Relaxed point defects in ReCoB (Pnma)

Each is one defect in a periodic cell, named by the atoms that it adds and removes. Nearby atoms may have rearranged, and its site needn't be the most stable one. Unless it was free, the lattice is the bulk crystal's, which may come from another functional.

Cu in place of one Re atom (B32Co32CuRe31), relaxed in r2SCAN:
96
Lattice="5.5986 -6.4853 6.465 -5.5986 -6.4853 6.465 -5.5986 -6.4853 -6.465" pbc="T T T"
Re -5.75 -7.222 -4.353
B -4.1 -5.667 -4.04
Co -7.552 -8.923 -3.59
Co -3.647 -7.275 -2.887
Re -5.448 -8.935 -2.141
Re -2.637 -8.825 -1.118
Re -2.636 -5.725 -1.068
B -4.284 -10.536 -0.805
B -4.363 -7.265 -0.838
Co -6.425 -10.553 -0.354
Co -0.768 -7.296 -0.364
Co -0.843 -10.516 -0.347
Co -0.825 -4.048 -0.332
Co -10.409 -12.153 0.288
Co -4.802 -8.919 0.316
Co -4.768 -12.152 0.404
Co -4.745 -5.674 0.426
B -6.847 -12.161 0.838
B -1.327 -12.165 0.797
B -6.92 -8.902 0.779
B -1.226 -8.91 0.85
B -1.323 -5.683 0.805
B -1.236 -2.421 0.844
Re -2.958 -13.844 1.108
Re -8.579 -13.71 1.112
Re -8.566 -10.606 1.118
Re -2.956 -10.465 1.103
Re -2.963 -7.366 1.104
Re -2.957 -3.999 1.1
Re -5.746 -13.826 2.136
Re -0.152 -10.613 2.125
Re -5.759 -10.478 2.118
Re -5.769 -7.354 2.129
Re -0.142 -7.213 2.119
Re -0.158 -4.131 2.13
B -4.068 -15.409 2.439
B -4.074 -12.152 2.419
B -4.071 -8.915 2.436
B 1.485 -8.927 2.427
B -4.111 -5.67 2.402
B 1.557 -5.665 2.446
B 1.481 -2.432 2.421
Co -7.62 -15.381 2.864
Co -7.548 -12.163 2.896
Co -2.005 -12.167 2.89
Co -7.623 -8.929 2.866
Co -1.944 -8.893 2.878
Co -2.026 -5.687 2.863
Co -3.625 -13.791 3.59
Co 1.97 -10.564 3.617
Co -3.571 -10.52 3.582
Co -3.653 -7.299 3.591
Co 1.998 -7.297 3.591
Co 2.004 -4.044 3.613
B -7.067 -13.772 4.038
B -1.467 -13.775 4.037
B -1.472 -10.542 4.04
B -1.509 -7.285 4.04
B -1.526 -4.065 4.044
B -7.147 -17.009 4.054
B -7.152 -10.552 4.054
Re -5.414 -12.096 4.326
Re 0.16 -8.903 4.327
Re -5.443 -15.448 4.358
Cu 0.144 -12.156 4.366
Re -5.449 -8.997 4.358
Re 0.165 -5.67 4.363
Re -2.635 -12.179 5.337
Re -2.635 -5.714 5.342
Re -2.639 -15.382 5.363
Re -2.633 -8.881 5.363
Re 2.956 -8.932 5.352
Re 2.961 -5.697 5.375
B -4.315 -13.791 5.648
B 1.274 -10.568 5.635
B -4.346 -7.311 5.633
B -4.289 -17.011 5.661
B -4.268 -10.521 5.669
B 1.285 -7.293 5.667
Co -0.795 -13.788 6.088
Co -0.807 -10.527 6.078
Co -0.799 -7.283 6.131
Co 4.798 -7.312 6.079
Co -4.768 -12.149 6.777
Co 0.802 -8.927 6.792
Co -4.772 -15.406 6.874
Co -4.775 -8.916 6.869
B -1.316 -8.924 7.248
B -1.225 -12.159 7.26
Re -2.953 -13.733 7.575
Re -2.94 -10.572 7.577
Re -0.175 -10.473 8.58
Co -1.951 -12.155 9.346
Co 2.006 -10.539 10.057
B -1.485 -13.795 10.504
Re 0.16 -12.106 10.782

Cu in place of one Co atom (B32Co31CuRe32), relaxed in r2SCAN:
96
Lattice="5.5986 -6.4853 6.465 -5.5986 -6.4853 6.465 -5.5986 -6.4853 -6.465" pbc="T T T"
Re -5.769 -7.24 -4.301
B -4.11 -8.91 -4.032
B -4.03 -5.67 -4.003
Co -7.575 -8.906 -3.621
Co -3.635 -7.297 -2.872
Re -5.438 -8.952 -2.132
Re -2.628 -8.882 -1.096
Re -2.63 -5.717 -1.108
B -4.282 -10.546 -0.796
B -4.336 -7.293 -0.815
Co -0.826 -10.553 -0.4
Co -0.814 -4.043 -0.4
Co -6.401 -10.534 -0.326
Co -0.797 -7.297 -0.319
Co -4.755 -8.911 0.339
Cu -10.35 -12.157 0.362
Co -4.819 -12.166 0.375
Co -4.795 -5.686 0.388
B -6.914 -12.166 0.803
B -1.319 -12.151 0.831
B -6.884 -8.913 0.789
B -1.281 -8.94 0.811
B -1.273 -5.662 0.799
B -1.286 -2.426 0.816
Re -8.526 -13.837 1.117
Re -2.964 -13.733 1.123
Re -2.954 -10.577 1.1
Re -8.539 -10.48 1.144
Re -2.949 -7.281 1.112
Re -2.948 -4.066 1.087
Re -5.759 -13.833 2.109
Re -0.154 -10.595 2.131
Re -5.771 -10.482 2.141
Re -5.753 -7.361 2.103
Re -0.162 -7.278 2.138
Re -0.152 -4.063 2.105
B -4.133 -12.161 2.44
B -4.05 -8.919 2.407
B 1.486 -8.926 2.435
B -4.098 -5.682 2.417
B 1.529 -5.669 2.413
Co -7.565 -12.166 2.849
Co -1.969 -8.941 2.843
Co -7.589 -15.406 2.921
Co -2.003 -12.151 2.928
Co -7.594 -8.903 2.921
Co -1.985 -5.664 2.864
Co -3.588 -13.781 3.61
Co -3.662 -10.527 3.583
Co 2.024 -10.534 3.615
Co -3.553 -7.303 3.585
Co 1.946 -7.283 3.585
Co 2.01 -4.062 3.605
B -7.124 -13.778 4.038
B -1.527 -10.542 4.044
B -1.488 -7.304 4.033
B -1.519 -4.039 4.012
B -1.511 -13.779 4.069
B -7.084 -10.537 4.051
Re -5.446 -12.211 4.338
Re 0.162 -8.978 4.337
Re 0.15 -5.62 4.347
Re -5.434 -15.351 4.357
Re 0.169 -12.108 4.368
Re -5.433 -8.825 4.356
Re -2.64 -15.449 5.333
Re -2.632 -8.999 5.336
Re 2.948 -5.72 5.34
Re -2.635 -5.61 5.332
Re -2.641 -12.102 5.384
Re 2.964 -8.859 5.371
B -4.328 -17.003 5.594
B -4.358 -10.53 5.646
B -4.218 -7.317 5.632
B 1.243 -7.287 5.639
B -4.276 -13.787 5.68
B 1.327 -10.542 5.679
Co -0.822 -13.776 6.078
Co -0.832 -7.298 6.056
Co -0.793 -10.544 6.158
Co 4.782 -7.282 6.151
Co -4.806 -15.429 6.833
Co -4.764 -12.146 6.829
Co -4.804 -8.901 6.832
Co 0.84 -8.901 6.812
B -1.297 -12.167 7.292
B -1.275 -8.907 7.26
Re -2.961 -13.825 7.563
Re -2.967 -10.482 7.589
Re -0.165 -10.488 8.605
B 1.541 -8.905 8.878
Co -1.978 -12.168 9.303
Co 1.961 -10.529 10.02
B -1.537 -13.766 10.503
B -1.487 -10.557 10.517
Re 0.181 -12.232 10.76

Cu in place of one B atom (B31Co32CuRe32), relaxed in r2SCAN:
96
Lattice="5.5986 -6.4853 6.465 -5.5986 -6.4853 6.465 -5.5986 -6.4853 -6.465" pbc="T T T"
Re -5.737 -7.236 -4.341
B -4.01 -5.676 -4.065
B -4.146 -8.928 -4.006
Co -7.554 -8.917 -3.637
Co -3.632 -7.291 -2.812
B -7.148 -10.524 -2.43
Re -5.443 -8.93 -2.145
Re -2.628 -8.97 -1.084
Re -2.673 -5.643 -1.079
B -4.324 -10.532 -0.814
B -4.305 -7.287 -0.803
Co -6.431 -10.453 -0.442
Co -0.769 -10.545 -0.373
Co -0.802 -4.078 -0.371
Co -0.851 -7.277 -0.348
Co -10.31 -12.157 0.35
Co -4.744 -12.156 0.32
Co -4.741 -8.921 0.347
Co -4.82 -5.66 0.403
B -1.247 -12.157 0.795
B -6.857 -8.905 0.804
B -1.295 -8.921 0.814
B -1.281 -5.674 0.81
B -1.289 -2.434 0.81
Cu -6.981 -12.168 0.882
Re -8.615 -13.952 1.14
Re -2.941 -13.728 1.088
Re -2.935 -10.596 1.121
Re -8.609 -10.367 1.109
Re -2.968 -7.266 1.098
Re -2.95 -4.082 1.121
Re -5.735 -13.91 2.124
Re -0.146 -10.601 2.107
Re -5.73 -10.434 2.147
Re -5.759 -7.361 2.122
Re -0.162 -7.239 2.139
Re -0.168 -4.122 2.12
B -4.149 -12.154 2.415
B -4.027 -8.933 2.404
B -4.131 -5.661 2.439
B 1.562 -5.679 2.393
B 1.46 -8.901 2.457
Co -1.963 -8.932 2.835
Co -7.599 -15.399 2.944
Co -1.981 -12.153 2.908
Co -7.588 -8.904 2.939
Co -2.016 -5.672 2.892
Co -7.593 -12.171 3.009
Co -3.593 -13.778 3.54
Co -3.618 -7.318 3.547
Co -3.602 -10.542 3.625
Co 2.001 -10.534 3.589
Co 1.971 -7.276 3.623
Co 1.987 -4.07 3.572
B -1.466 -13.776 4.022
B -1.48 -7.309 4.009
B -7.146 -13.785 4.088
B -7.089 -10.539 4.059
B -1.546 -10.535 4.06
Re -5.416 -12.201 4.324
Re 0.159 -8.99 4.324
Re 0.152 -5.629 4.342
Re -5.43 -15.336 4.362
Re 0.165 -12.1 4.361
Re -5.429 -8.907 4.359
Re -2.648 -15.302 5.332
Re -2.653 -8.871 5.334
Re -2.663 -5.733 5.297
Re 2.983 -5.632 5.34
Re -2.624 -12.218 5.375
Re 2.979 -8.928 5.379
B -4.289 -17.004 5.644
B 1.304 -7.299 5.632
B -4.336 -13.769 5.663
B -4.292 -10.546 5.65
B 1.284 -10.542 5.67
B -4.336 -7.303 5.658
Co -0.749 -7.368 5.998
Co -0.775 -13.777 6.106
Co -0.849 -10.535 6.123
Co 4.786 -7.281 6.102
Co -4.844 -15.374 6.825
Co -4.74 -12.165 6.815
Co -4.847 -8.939 6.824
Co 0.864 -8.927 6.806
B -1.311 -12.163 7.292
B -1.268 -8.916 7.261
Re -2.956 -13.857 7.598
Re -2.967 -10.472 7.571
Re -0.159 -10.462 8.605
B 1.578 -8.92 8.865
Co -1.969 -12.164 9.291
Co 1.983 -10.507 10.083
B -1.522 -13.764 10.519
B -1.477 -10.547 10.503
Re 0.171 -12.181 10.787
